Relaxed point defects in AgNaAl2O4 (P-3m1)

Each is one defect in a periodic cell, named by the atoms that it adds and removes. Nearby atoms may have rearranged, and its site needn't be the most stable one. Unless it was free, the lattice is the bulk crystal's, which may come from another functional.

N in place of one O atom (Ag12Al24NNa12O47, atomic moments summing to 0.7 μB), loosely relaxed in HSE06:
96
Lattice="8.5956 4.9627 0 0 9.9254 0 0 0 11.3779" pbc="T T T"
Ag 1.425 2.469 0.007
Ag 4.296 2.48 0.002
Ag 0 4.961 0.004
Ag 2.865 4.961 0.003
Ag 5.733 4.961 0.004
Ag 4.299 7.443 0.002
Ag 7.171 7.431 0.006
Ag 2.861 9.925 0.004
Ag 5.731 9.922 0.004
N 8.588 14.768 1.918
O 1.417 2.473 2.118
O 4.293 2.483 2.103
O -0.001 4.961 2.108
O 2.857 4.961 2.104
O 5.693 4.966 2.112
O 1.445 7.432 2.099
O 4.302 7.445 2.103
O 7.181 7.434 2.115
O 2.899 9.93 2.112
O 5.737 9.921 2.105
O 7.147 12.389 2.102
Al 2.871 1.657 3.045
Al 7.129 4.134 3.032
Al -0.001 6.627 3.045
Al 5.726 6.618 3.045
Al 1.464 9.1 3.037
Al 0.001 1.702 3.118
Al 1.433 4.147 3.055
Al 4.284 4.137 3.053
Al 2.868 6.616 3.053
Al 4.31 9.099 3.052
Al 7.162 9.108 3.056
Al 5.725 11.577 3.054
O 1.419 0.827 4.044
O 7.178 5.789 4.043
O -0.001 8.288 4.033
O 0 3.326 4.079
O 2.859 3.308 4.057
O 5.726 3.314 4.054
O 1.43 5.797 4.059
O 4.296 5.795 4.062
O 2.869 8.277 4.054
O 5.736 8.269 4.057
O 4.299 10.757 4.063
O 7.165 10.759 4.06
Na 1.441 2.49 5.703
Na 4.301 2.486 5.694
Na 0 4.973 5.7
Na 2.864 4.968 5.695
Na 5.726 4.966 5.691
Na 1.435 7.446 5.687
Na 4.295 7.449 5.694
Na 7.155 7.453 5.703
Na -0.001 9.918 5.688
Na 2.869 9.929 5.692
Na 5.732 9.93 5.696
Na 7.16 12.409 5.687
O 0 1.663 7.314
O 2.867 1.659 7.324
O 1.433 4.141 7.328
O 4.295 4.137 7.327
O 7.158 4.136 7.312
O 0 6.619 7.322
O 2.867 6.618 7.328
O 5.728 6.621 7.324
O 1.437 9.099 7.313
O 4.3 9.1 7.327
O 7.162 9.103 7.329
O 5.728 11.581 7.327
Al 1.435 0.831 8.318
Al 0 3.313 8.332
Al 2.865 3.312 8.335
Al 5.73 3.311 8.329
Al 1.433 5.793 8.332
Al 4.298 5.791 8.333
Al 7.161 5.793 8.318
Al 0 8.272 8.316
Al 2.865 8.274 8.33
Al 5.73 8.275 8.335
Al 4.297 10.754 8.333
Al 7.162 10.756 8.332
O 0 0.005 9.242
O 1.432 2.482 9.277
O 4.298 2.484 9.28
O 0 4.967 9.281
O 2.866 4.966 9.282
O 5.733 4.965 9.275
O 1.43 7.449 9.272
O 4.298 7.446 9.281
O 7.163 7.445 9.277
O 2.862 9.928 9.275
O 5.73 9.928 9.282
O 7.165 12.411 9.272
Ag 8.594 14.87 11.304
Ag 1.432 7.444 11.375
Ag 7.161 12.406 11.376

N in place of one O atom (Ag12Al24NNa12O47, charge -1), loosely relaxed in HSE06:
96
Lattice="8.5956 4.9627 0 0 9.9254 0 0 0 11.3779" pbc="T T T"
Ag 1.426 2.467 0.008
Ag 4.297 2.483 0.012
Ag -0.001 4.964 0.012
Ag 2.866 4.965 0.017
Ag 5.747 4.963 0.007
Ag 4.298 7.445 0.011
Ag 7.17 7.429 0.007
Ag 1.421 7.46 0.007
Ag 2.848 9.927 0.007
Ag 5.729 9.925 0.017
Ag 7.173 12.421 0.007
N 0.001 9.925 1.994
O 1.459 2.519 2.104
O 4.293 2.48 2.107
O -0.001 4.968 2.109
O 2.865 4.964 2.118
O 5.684 4.968 2.1
O 1.45 7.403 2.101
O 4.303 7.441 2.106
O 7.136 7.482 2.102
O 2.911 9.932 2.102
O 5.73 9.926 2.118
O 7.144 12.365 2.102
Al 7.186 4.151 2.976
Al 8.594 6.587 2.979
Al 1.408 9.113 2.979
Al 2.862 1.653 3.057
Al 1.43 4.136 3.061
Al 4.3 4.135 3.06
Al 2.865 6.622 3.06
Al 5.735 6.614 3.056
Al 4.296 9.096 3.06
Al 7.165 9.098 3.061
Al 5.729 11.584 3.06
Al 8.595 11.586 3.056
O 0 3.306 4.049
O 1.452 0.839 4.058
O 2.875 3.316 4.07
O 5.733 3.311 4.052
O 1.432 5.781 4.069
O 4.288 5.796 4.07
O 7.144 5.801 4.06
O 2.863 8.274 4.051
O 5.721 8.276 4.069
O 7.162 10.743 4.069
O 4.307 10.758 4.07
O 8.594 13.214 4.058
Na 0 0.001 5.649
Na 1.428 2.479 5.673
Na 4.299 2.483 5.687
Na -0.001 4.961 5.686
Na 2.864 4.964 5.692
Na 5.735 4.961 5.674
Na 4.295 7.446 5.687
Na 7.168 7.442 5.674
Na 1.431 7.451 5.673
Na 2.86 9.924 5.674
Na 5.73 9.925 5.692
Na 7.163 12.413 5.673
O 0 1.66 7.319
O 2.866 1.656 7.327
O 1.432 4.138 7.328
O 4.295 4.136 7.328
O 7.159 4.134 7.319
O 0 6.616 7.327
O 2.865 6.617 7.329
O 5.729 6.619 7.328
O 1.436 9.097 7.319
O 4.299 9.098 7.329
O 7.163 9.1 7.328
O 5.729 11.579 7.328
Al 1.43 0.826 8.325
Al 0 3.309 8.331
Al 2.863 3.309 8.333
Al 5.73 3.309 8.33
Al 1.432 5.791 8.333
Al 4.298 5.79 8.333
Al 7.166 5.789 8.324
Al 0 8.275 8.325
Al 2.865 8.273 8.331
Al 5.731 8.272 8.333
Al 4.297 10.753 8.333
Al 7.163 10.754 8.333
O -0.001 0.001 9.26
O 1.431 2.482 9.276
O 4.297 2.482 9.283
O -0.001 4.964 9.284
O 2.865 4.964 9.285
O 5.73 4.963 9.275
O 1.432 7.445 9.276
O 4.298 7.445 9.284
O 7.163 7.445 9.276
O 2.865 9.927 9.276
O 5.73 9.926 9.285
O 7.162 12.408 9.275
Ag 0.004 9.917 11.365

N in place of one O atom (Ag12Al24NNa12O47, charge +1), relaxed in HSE06:
96
Lattice="8.5956 4.9627 0 0 9.9254 0 0 0 11.3779" pbc="T T T"
Ag 4.305 7.439 0.008
Ag 7.168 7.445 0.02
Ag 2.902 9.914 0.017
Ag 5.745 9.93 0.009
N 0.453 0.393 1.862
O 1.289 1.809 1.91
O 4.264 2.465 2.099
O 5.733 4.942 2.113
O 0.027 4.964 2.109
O 2.813 4.959 2.101
O 4.311 7.422 2.109
O 1.437 7.456 2.101
O 7.142 7.46 2.14
O 3.009 9.867 2.133
O 5.761 9.928 2.11
O 7.137 12.451 2.101
Al 4.245 4.121 3.019
Al 5.709 6.611 3.04
Al 1.515 9.127 3.033
Al 7.162 9.113 3.037
Al 8.581 11.635 3.023
Al 2.872 6.649 3.054
Al 4.35 9.072 3.077
Al 2.885 11.483 3.073
Al 5.709 11.559 3.053
Al 7.021 4.084 3.157
Al 1.411 4.298 3.168
Al 8.511 6.629 3.177
O 2.753 3.27 3.942
O 0.046 3.315 4.021
O 4.273 5.76 4.043
O 7.184 10.779 4.042
O 8.568 13.338 3.95
O 5.66 3.285 4.085
O 7.149 5.749 4.053
O 1.416 5.86 4.097
O 2.88 8.261 4.073
O 5.746 8.263 4.077
O 1.457 10.742 4.124
O 4.322 10.75 4.087
Na 1.439 2.475 5.718
Na 4.273 2.473 5.713
Na 2.864 4.984 5.722
Na 5.699 4.97 5.727
Na 4.291 7.445 5.718
Na 1.428 7.475 5.708
Na 7.14 7.456 5.731
Na 0.011 9.917 5.718
Na 2.884 9.91 5.724
Na 5.729 9.931 5.719
Na 8.573 9.948 5.726
Na 7.145 12.4 5.717
O 2.867 1.655 7.32
O 4.286 4.138 7.325
O 7.145 4.133 7.31
O 1.426 4.156 7.308
O 2.862 6.626 7.337
O 5.72 6.623 7.337
O 8.58 6.626 7.306
O 1.433 9.099 7.323
O 4.299 9.098 7.347
O 7.156 9.107 7.334
O 5.723 11.581 7.336
O 8.589 11.591 7.324
Al 1.429 0.83 8.311
Al 2.86 3.318 8.321
Al 5.723 3.311 8.335
Al 1.429 5.799 8.334
Al 4.288 5.796 8.346
Al 7.151 5.795 8.324
Al 2.861 8.279 8.347
Al 8.586 8.28 8.323
Al 4.292 10.755 8.345
Al 7.155 10.76 8.345
Al 8.587 13.236 8.323
Al 5.725 8.277 8.354
O 1.426 2.498 9.228
O 8.578 4.963 9.234
O 4.287 2.488 9.283
O 2.856 4.964 9.283
O 5.723 4.964 9.28
O 4.292 7.446 9.299
O 7.164 7.447 9.289
O 1.423 7.451 9.282
O 2.852 9.937 9.289
O 5.728 9.933 9.298
O 8.594 9.933 9.279
O 7.159 12.415 9.282
Ag 0.044 0.044 11.283
Ag 1.442 2.488 11.291
Ag 4.298 2.483 11.373
Ag 0.007 4.968 11.373
Ag 2.858 4.969 11.371
Ag 5.75 4.964 11.375
Ag 1.433 7.46 11.373
Ag 7.169 12.434 11.371
